Relaxed structures: R3m InSe(0001) on P-4m2 CdZnTe2(100) [zincblende (110)]

10 cells of InSe(0001) on 5 of CdZnTe2(100), with [4-510] along [02-1]; the film is strained by +4.3% and −3.3% in the plane and −0.3% along its normal. The learned potential PET-MAD placed the film on the substrate, for up to three pairs of terminations. DFT then relaxed up to 6 Å on each side of the interface, with the rest of the substrate held and the rest of the film rigid, and the same atoms of each slab alone.

The interface (25 Cd, 60 In, 60 Se, 50 Te and 25 Zn atoms), relaxed in r2SCAN+rVV10:
220
Lattice="-8.861 6.3806 0 -4.4305 -12.7613 0 0 0 60.48" pbc="T T F"
Te -4.432 -11.117 7.379
Te -8.863 -4.736 7.379
Te -4.432 -4.736 7.379
Te -8.863 1.645 7.379
Te -4.432 1.645 7.379
Zn -6.649 -9.983 8.168
Zn -11.079 -3.602 8.168
Zn -6.649 -3.602 8.168
Zn -2.219 -3.603 8.168
Zn -6.649 2.778 8.168
Cd -4.429 -12.674 9.723
Cd -8.86 -6.293 9.723
Cd -4.429 -6.293 9.723
Cd -8.86 0.088 9.723
Cd -4.429 0.088 9.723
Te -6.646 -8.044 9.893
Te -11.077 -1.663 9.893
Te -6.646 -1.663 9.893
Te -2.216 -1.663 9.893
Te -6.646 4.718 9.893
Te -4.431 -11.034 12.048
Zn -6.646 -9.571 12.048
Te -8.861 -4.653 12.048
Te -4.431 -4.653 12.048
Zn -11.076 -3.19 12.048
Zn -6.646 -3.19 12.048
Zn -2.215 -3.19 12.048
Te -8.861 1.727 12.048
Te -4.431 1.727 12.048
Zn -6.646 3.19 12.048
Te -6.646 -8.108 14.263
Cd -8.861 -6.381 14.263
Cd -4.431 -6.381 14.263
Te -11.076 -1.727 14.263
Te -6.646 -1.727 14.263
Te -2.215 -1.727 14.263
Cd -8.861 0 14.263
Cd -4.431 0 14.263
Cd 0 0 14.263
Te -6.646 4.653 14.263
Te -4.431 -11.034 16.479
Zn -6.646 -9.571 16.479
Te -8.861 -4.653 16.479
Te -4.431 -4.653 16.479
Zn -11.076 -3.19 16.479
Zn -6.646 -3.19 16.479
Zn -2.215 -3.19 16.479
Te -8.861 1.727 16.479
Te -4.431 1.727 16.479
Zn -6.646 3.19 16.479
Te -6.646 -8.108 18.694
Cd -8.861 -6.381 18.694
Cd -4.431 -6.381 18.694
Te -11.076 -1.727 18.694
Te -6.646 -1.727 18.694
Te -2.215 -1.727 18.694
Cd -8.861 0 18.694
Cd -4.431 0 18.694
Cd 0 0 18.694
Te -6.646 4.653 18.694
Te -4.431 -11.034 20.909
Zn -6.646 -9.571 20.909
Te -8.861 -4.653 20.909
Te -4.431 -4.653 20.909
Zn -11.076 -3.19 20.909
Zn -6.646 -3.19 20.909
Zn -2.215 -3.19 20.909
Te -8.861 1.727 20.909
Te -4.431 1.727 20.909
Zn -6.646 3.19 20.909
Te -6.644 -8.124 23.137
Cd -13.285 -6.383 23.111
Cd -8.848 -6.375 23.12
Cd -4.438 -6.38 23.113
Te -11.082 -1.734 23.122
Te -6.644 -1.737 23.125
Te -2.21 -1.733 23.115
Cd -8.859 -0.012 23.101
Cd -4.428 -0.008 23.105
Te -6.634 4.65 23.117
Te -4.438 -11.044 25.345
Te -8.867 -4.633 25.341
Te -4.441 -4.621 25.321
Te -8.846 1.738 25.309
Te -4.42 1.707 25.339
Zn -6.653 -9.549 25.398
Zn -11.099 -3.16 25.374
Zn -2.199 -3.165 25.358
Zn -6.66 -3.138 25.398
Zn -6.618 3.216 25.358
Cd -4.465 -6.79 27
Cd -4.412 -0.46 27.042
Cd -8.899 -0.417 27.009
Cd -8.833 5.927 27.042
Cd -8.835 -6.778 27.06
Te -6.599 4.455 27.649
Te -6.642 -8.298 27.691
Te -2.191 -1.952 27.661
Te -11.12 -1.892 27.652
Te -6.677 -1.875 27.685
Se -4.163 -11.026 30.946
Se -9.031 -5.923 30.943
Se -8.166 -9.758 30.976
Se -5.014 -7.19 30.986
Se -1.933 -4.656 30.969
Se -5.892 -3.402 31.017
Se -9.861 -2.101 31.042
Se -2.857 -0.791 31.044
Se -6.819 0.472 30.97
Se -7.747 4.285 31.057
In -3.36 -8.86 32.226
In -7.365 -7.575 32.209
In -11.361 -6.277 32.233
In -4.23 -5.034 32.272
In -8.218 -3.777 32.258
In -1.211 -2.479 32.268
In -5.188 -1.188 32.257
In -9.127 0.106 32.26
In -2.049 1.393 32.254
In -6.044 2.634 32.256
In -3.384 -8.854 35.024
In -7.371 -7.575 35.018
In -11.354 -6.294 35.03
In -4.262 -5.024 35.046
In -8.253 -3.753 35.039
In -1.173 -2.474 35.043
In -5.159 -1.194 35.039
In -9.139 0.086 35.041
In -2.049 1.362 35.039
In -6.04 2.631 35.038
Se -4.158 -11.031 36.287
Se -8.145 -9.755 36.287
Se -5.044 -7.203 36.287
Se -9.031 -5.927 36.287
Se -1.943 -4.651 36.287
Se -5.93 -3.374 36.287
Se -9.918 -2.098 36.287
Se -2.829 -0.822 36.287
Se -6.816 0.454 36.287
Se -7.702 4.282 36.287
Se -5.798 -9.341 39.394
Se -9.786 -8.064 39.394
Se -2.697 -6.788 39.394
Se -6.684 -5.512 39.394
Se -10.672 -4.236 39.394
Se -3.583 -2.96 39.394
Se -7.57 -1.684 39.394
Se -0.481 -0.408 39.394
Se -4.469 0.869 39.394
Se -8.456 2.145 39.394
In -4.135 -10.989 40.651
In -8.123 -9.713 40.651
In -5.021 -7.161 40.651
In -9.009 -5.885 40.651
In -1.92 -4.609 40.651
In -5.907 -3.333 40.651
In -9.895 -2.057 40.651
In -2.806 -0.78 40.651
In -6.793 0.496 40.651
In -7.679 4.324 40.651
In -4.122 -10.98 43.439
In -8.11 -9.703 43.439
In -5.009 -7.151 43.439
In -8.996 -5.875 43.439
In -1.907 -4.599 43.439
In -5.895 -3.323 43.439
In -9.882 -2.047 43.439
In -2.793 -0.771 43.439
In -6.781 0.505 43.439
In -7.667 4.334 43.439
Se -5.783 -9.33 44.693
Se -9.77 -8.053 44.693
Se -2.681 -6.777 44.693
Se -6.669 -5.501 44.693
Se -10.656 -4.225 44.693
Se -3.567 -2.949 44.693
Se -7.555 -1.673 44.693
Se -0.466 -0.397 44.693
Se -4.453 0.879 44.693
Se -8.441 2.156 44.693
Se -3.435 -8.915 47.801
Se -7.423 -7.639 47.801
Se -11.41 -6.363 47.801
Se -4.321 -5.087 47.801
Se -8.309 -3.811 47.801
Se -1.22 -2.534 47.801
Se -5.207 -1.258 47.801
Se -9.195 0.018 47.801
Se -2.106 1.294 47.801
Se -6.093 2.57 47.801
In -5.76 -9.288 49.057
In -9.747 -8.012 49.057
In -2.658 -6.736 49.057
In -6.646 -5.46 49.057
In -10.633 -4.183 49.057
In -3.544 -2.907 49.057
In -7.532 -1.631 49.057
In -0.443 -0.355 49.057
In -4.431 0.921 49.057
In -8.418 2.197 49.057
In -5.769 -9.288 51.853
In -9.756 -8.012 51.853
In -2.668 -6.736 51.853
In -6.655 -5.46 51.853
In -10.643 -4.184 51.853
In -3.554 -2.908 51.853
In -7.541 -1.632 51.853
In -0.452 -0.355 51.853
In -4.44 0.921 51.853
In -8.427 2.197 51.853
Se -3.443 -8.915 53.11
Se -7.431 -7.639 53.11
Se -11.418 -6.363 53.11
Se -4.33 -5.087 53.11
Se -8.317 -3.811 53.11
Se -1.228 -2.534 53.11
Se -5.216 -1.258 53.11
Se -9.203 0.018 53.11
Se -2.114 1.294 53.11
Se -6.102 2.57 53.11

The strained slab of R3m InSe(0001) alone (60 In and 60 Se atoms), relaxed in r2SCAN+rVV10:
120
Lattice="-8.861 6.3806 0 -4.4305 -12.7613 0 0 0 35.84" pbc="T T F"
Se -4.157 -11.03 6.856
Se -8.145 -9.753 6.856
Se -5.043 -7.201 6.856
Se -9.031 -5.925 6.856
Se -1.942 -4.649 6.856
Se -5.929 -3.373 6.856
Se -9.917 -2.097 6.856
Se -2.828 -0.82 6.856
Se -6.815 0.456 6.856
Se -7.702 4.284 6.856
In -3.381 -8.851 8.113
In -7.369 -7.574 8.113
In -11.356 -6.298 8.113
In -4.268 -5.022 8.113
In -8.255 -3.746 8.113
In -1.166 -2.47 8.113
In -5.154 -1.194 8.113
In -9.141 0.082 8.113
In -2.052 1.358 8.113
In -6.04 2.635 8.113
In -3.382 -8.848 10.906
In -7.37 -7.572 10.906
In -11.357 -6.295 10.906
In -4.269 -5.019 10.906
In -8.256 -3.743 10.906
In -1.167 -2.467 10.906
In -5.155 -1.191 10.906
In -9.142 0.085 10.906
In -2.053 1.361 10.906
In -6.041 2.638 10.906
Se -4.16 -11.028 12.16
Se -8.147 -9.752 12.16
Se -5.046 -7.199 12.16
Se -9.033 -5.923 12.16
Se -1.944 -4.647 12.16
Se -5.932 -3.371 12.16
Se -9.919 -2.095 12.16
Se -2.83 -0.819 12.16
Se -6.818 0.457 12.16
Se -7.704 4.286 12.16
Se -5.8 -9.337 15.268
Se -9.787 -8.061 15.268
Se -2.698 -6.785 15.268
Se -6.686 -5.509 15.268
Se -10.673 -4.233 15.268
Se -3.584 -2.957 15.268
Se -7.572 -1.68 15.268
Se -0.483 -0.404 15.268
Se -4.471 0.872 15.268
Se -8.458 2.148 15.268
In -4.137 -10.986 16.524
In -8.124 -9.71 16.524
In -5.023 -7.158 16.524
In -9.01 -5.882 16.524
In -1.922 -4.605 16.524
In -5.909 -3.329 16.524
In -9.896 -2.053 16.524
In -2.808 -0.777 16.524
In -6.795 0.499 16.524
In -7.681 4.327 16.524
In -4.124 -10.976 19.312
In -8.112 -9.7 19.312
In -5.01 -7.148 19.312
In -8.998 -5.872 19.312
In -1.909 -4.596 19.312
In -5.896 -3.32 19.312
In -9.884 -2.043 19.312
In -2.795 -0.767 19.312
In -6.782 0.509 19.312
In -7.669 4.337 19.312
Se -5.784 -9.326 20.567
Se -9.772 -8.05 20.567
Se -2.683 -6.774 20.567
Se -6.67 -5.498 20.567
Se -10.658 -4.222 20.567
Se -3.569 -2.946 20.567
Se -7.556 -1.67 20.567
Se -0.468 -0.394 20.567
Se -4.455 0.883 20.567
Se -8.443 2.159 20.567
Se -3.437 -8.912 23.674
Se -7.424 -7.636 23.674
Se -11.412 -6.36 23.674
Se -4.323 -5.083 23.674
Se -8.31 -3.807 23.674
Se -1.222 -2.531 23.674
Se -5.209 -1.255 23.674
Se -9.197 0.021 23.674
Se -2.108 1.297 23.674
Se -6.095 2.573 23.674
In -5.761 -9.285 24.931
In -9.749 -8.008 24.931
In -2.66 -6.732 24.931
In -6.647 -5.456 24.931
In -10.635 -4.18 24.931
In -3.546 -2.904 24.931
In -7.534 -1.628 24.931
In -0.445 -0.352 24.931
In -4.432 0.924 24.931
In -8.42 2.201 24.931
In -5.771 -9.285 27.726
In -9.758 -8.009 27.726
In -2.669 -6.733 27.726
In -6.657 -5.457 27.726
In -10.644 -4.18 27.726
In -3.555 -2.904 27.726
In -7.543 -1.628 27.726
In -0.454 -0.352 27.726
In -4.441 0.924 27.726
In -8.429 2.2 27.726
Se -3.445 -8.912 28.984
Se -7.433 -7.636 28.984
Se -11.42 -6.359 28.984
Se -4.331 -5.083 28.984
Se -8.319 -3.807 28.984
Se -1.23 -2.531 28.984
Se -5.217 -1.255 28.984
Se -9.205 0.021 28.984
Se -2.116 1.297 28.984
Se -6.103 2.573 28.984

The interface (25 Cd, 60 In, 60 Se, 50 Te and 25 Zn atoms), relaxed in r2SCAN+rVV10:
220
Lattice="-8.861 6.3806 0 -4.4305 -12.7613 0 0 0 60.48" pbc="T T F"
Te -6.65 -8.296 7.347
Te -11.08 -1.916 7.347
Te -6.65 -1.916 7.347
Te -2.219 -1.916 7.347
Te -6.65 4.465 7.347
Cd -8.865 -6.842 8.066
Cd -4.434 -6.842 8.066
Cd -8.865 -0.461 8.066
Cd -4.434 -0.461 8.066
Cd -8.865 5.92 8.066
Te -4.434 -11.014 9.712
Zn -6.648 -9.532 9.653
Te -8.864 -4.633 9.712
Te -4.434 -4.633 9.712
Zn -11.079 -3.151 9.653
Zn -6.648 -3.151 9.653
Zn -2.218 -3.151 9.653
Te -8.864 1.747 9.712
Te -4.434 1.747 9.712
Zn -6.648 3.23 9.653
Te -6.646 -8.108 11.916
Cd -8.861 -6.381 11.916
Cd -4.431 -6.381 11.916
Te -11.076 -1.727 11.916
Te -6.646 -1.727 11.916
Te -2.215 -1.727 11.916
Cd -8.861 0 11.916
Cd -4.431 0 11.916
Cd 0 0 11.916
Te -6.646 4.653 11.916
Te -4.431 -11.034 14.132
Zn -6.646 -9.571 14.132
Te -8.861 -4.653 14.132
Te -4.431 -4.653 14.132
Zn -11.076 -3.19 14.132
Zn -6.646 -3.19 14.132
Zn -2.215 -3.19 14.132
Te -8.861 1.727 14.132
Te -4.431 1.727 14.132
Zn -6.646 3.19 14.132
Te -6.646 -8.108 16.347
Cd -8.861 -6.381 16.347
Cd -4.431 -6.381 16.347
Te -11.076 -1.727 16.347
Te -6.646 -1.727 16.347
Te -2.215 -1.727 16.347
Cd -8.861 0 16.347
Cd -4.431 0 16.347
Cd 0 0 16.347
Te -6.646 4.653 16.347
Te -4.431 -11.034 18.562
Zn -6.646 -9.571 18.562
Te -8.861 -4.653 18.562
Te -4.431 -4.653 18.562
Zn -11.076 -3.19 18.562
Zn -6.646 -3.19 18.562
Zn -2.215 -3.19 18.562
Te -8.861 1.727 18.562
Te -4.431 1.727 18.562
Zn -6.646 3.19 18.562
Te -6.646 -8.108 20.777
Cd -8.861 -6.381 20.777
Cd -4.431 -6.381 20.777
Te -11.076 -1.727 20.777
Te -6.646 -1.727 20.777
Te -2.215 -1.727 20.777
Cd -8.861 0 20.777
Cd -4.431 0 20.777
Cd 0 0 20.777
Te -6.646 4.653 20.777
Zn -6.646 -9.612 22.946
Te -4.424 -11.068 23.029
Te -8.85 -4.681 23.013
Te -4.423 -4.675 23.01
Zn -11.069 -3.223 22.951
Zn -6.64 -3.211 22.956
Zn -2.204 -3.213 22.955
Te -8.863 1.683 23.037
Te -4.438 1.691 23.031
Zn -6.654 3.159 22.951
Te -6.632 -8.09 25.118
Te -2.212 -1.683 25.13
Te -6.654 4.7 25.115
Te -11.047 -1.736 25.15
Te -6.64 -1.72 25.155
Cd -8.847 -6.36 25.309
Cd -4.396 -6.375 25.287
Cd -4.434 -12.697 25.376
Cd -8.847 0.028 25.371
Cd -4.438 0.042 25.366
Zn -6.639 2.778 26.849
Zn -6.66 -9.993 26.882
Zn -11.069 -3.663 26.904
Zn -6.63 -3.67 26.878
Zn -2.184 -3.618 26.853
Te -4.382 -4.786 27.591
Te -4.453 -11.11 27.699
Te -8.845 -4.82 27.65
Te -8.834 1.658 27.662
Te -4.446 1.65 27.674
Se -4.073 -8.685 30.977
Se -8.048 -7.42 30.981
Se -12.012 -6.157 31.011
Se -1.873 -2.321 30.966
Se -5.857 -1.037 30.969
Se -9.863 0.226 31.016
Se -2.712 1.507 31.015
Se -6.729 2.789 30.984
Se -4.994 -4.866 31.092
Se -8.953 -3.565 31.054
In -1.056 -0.158 32.248
In -5.061 1.136 32.232
In -9.064 2.419 32.237
In -6.387 -9.059 32.257
In -10.363 -7.809 32.262
In -3.309 -6.532 32.288
In -7.324 -5.252 32.295
In -11.294 -3.957 32.264
In -4.19 -2.66 32.264
In -8.164 -1.383 32.281
In -1.084 -0.141 35.049
In -5.073 1.138 35.041
In -9.059 2.417 35.044
In -6.399 -9.069 35.056
In -10.386 -7.796 35.057
In -3.3 -6.522 35.066
In -7.291 -5.246 35.069
In -11.278 -3.966 35.057
In -4.183 -2.685 35.058
In -8.169 -1.409 35.067
Se -4.076 -8.698 36.31
Se -8.064 -7.422 36.31
Se -12.051 -6.146 36.31
Se -4.962 -4.87 36.31
Se -8.95 -3.594 36.31
Se -1.861 -2.318 36.31
Se -5.848 -1.042 36.31
Se -9.836 0.235 36.31
Se -2.747 1.511 36.31
Se -6.734 2.787 36.31
Se -4.83 -10.836 39.417
Se -8.818 -9.56 39.417
Se -5.716 -7.008 39.417
Se -9.704 -5.731 39.417
Se -2.615 -4.455 39.417
Se -6.602 -3.179 39.417
Se -10.59 -1.903 39.417
Se -3.501 -0.627 39.417
Se -7.488 0.649 39.417
Se -8.374 4.478 39.417
In -4.053 -8.656 40.674
In -8.041 -7.38 40.674
In -12.028 -6.104 40.674
In -4.939 -4.828 40.674
In -8.927 -3.552 40.674
In -1.838 -2.276 40.674
In -5.825 -1 40.674
In -9.813 0.276 40.674
In -2.724 1.553 40.674
In -6.711 2.829 40.674
In -4.041 -8.647 43.462
In -8.028 -7.37 43.462
In -12.015 -6.094 43.462
In -4.927 -4.818 43.462
In -8.914 -3.542 43.462
In -1.825 -2.266 43.462
In -5.813 -0.99 43.462
In -9.8 0.286 43.462
In -2.711 1.562 43.462
In -6.699 2.839 43.462
Se -4.814 -10.825 44.716
Se -8.802 -9.549 44.716
Se -5.701 -6.997 44.716
Se -9.688 -5.721 44.716
Se -2.599 -4.444 44.716
Se -6.587 -3.168 44.716
Se -10.574 -1.892 44.716
Se -3.485 -0.616 44.716
Se -7.473 0.66 44.716
Se -8.359 4.488 44.716
Se -6.455 -9.134 47.824
Se -10.442 -7.858 47.824
Se -3.353 -6.582 47.824
Se -7.341 -5.306 47.824
Se -11.328 -4.03 47.824
Se -4.239 -2.754 47.824
Se -8.227 -1.478 47.824
Se -1.138 -0.202 47.824
Se -5.125 1.075 47.824
Se -9.113 2.351 47.824
In -4.792 -10.783 49.08
In -8.779 -9.507 49.08
In -5.678 -6.955 49.08
In -9.665 -5.679 49.08
In -2.576 -4.403 49.08
In -6.564 -3.127 49.08
In -10.551 -1.85 49.08
In -3.462 -0.574 49.08
In -7.45 0.702 49.08
In -8.336 4.53 49.08
In -4.801 -10.784 51.875
In -8.788 -9.508 51.875
In -5.687 -6.955 51.875
In -9.675 -5.679 51.875
In -2.586 -4.403 51.875
In -6.573 -3.127 51.875
In -10.561 -1.851 51.875
In -3.472 -0.575 51.875
In -7.459 0.701 51.875
In -8.345 4.53 51.875
Se -6.463 -9.134 53.133
Se -10.45 -7.858 53.133
Se -3.361 -6.582 53.133
Se -7.349 -5.306 53.133
Se -11.336 -4.03 53.133
Se -4.248 -2.754 53.133
Se -8.235 -1.478 53.133
Se -1.146 -0.201 53.133
Se -5.134 1.075 53.133
Se -9.121 2.351 53.133
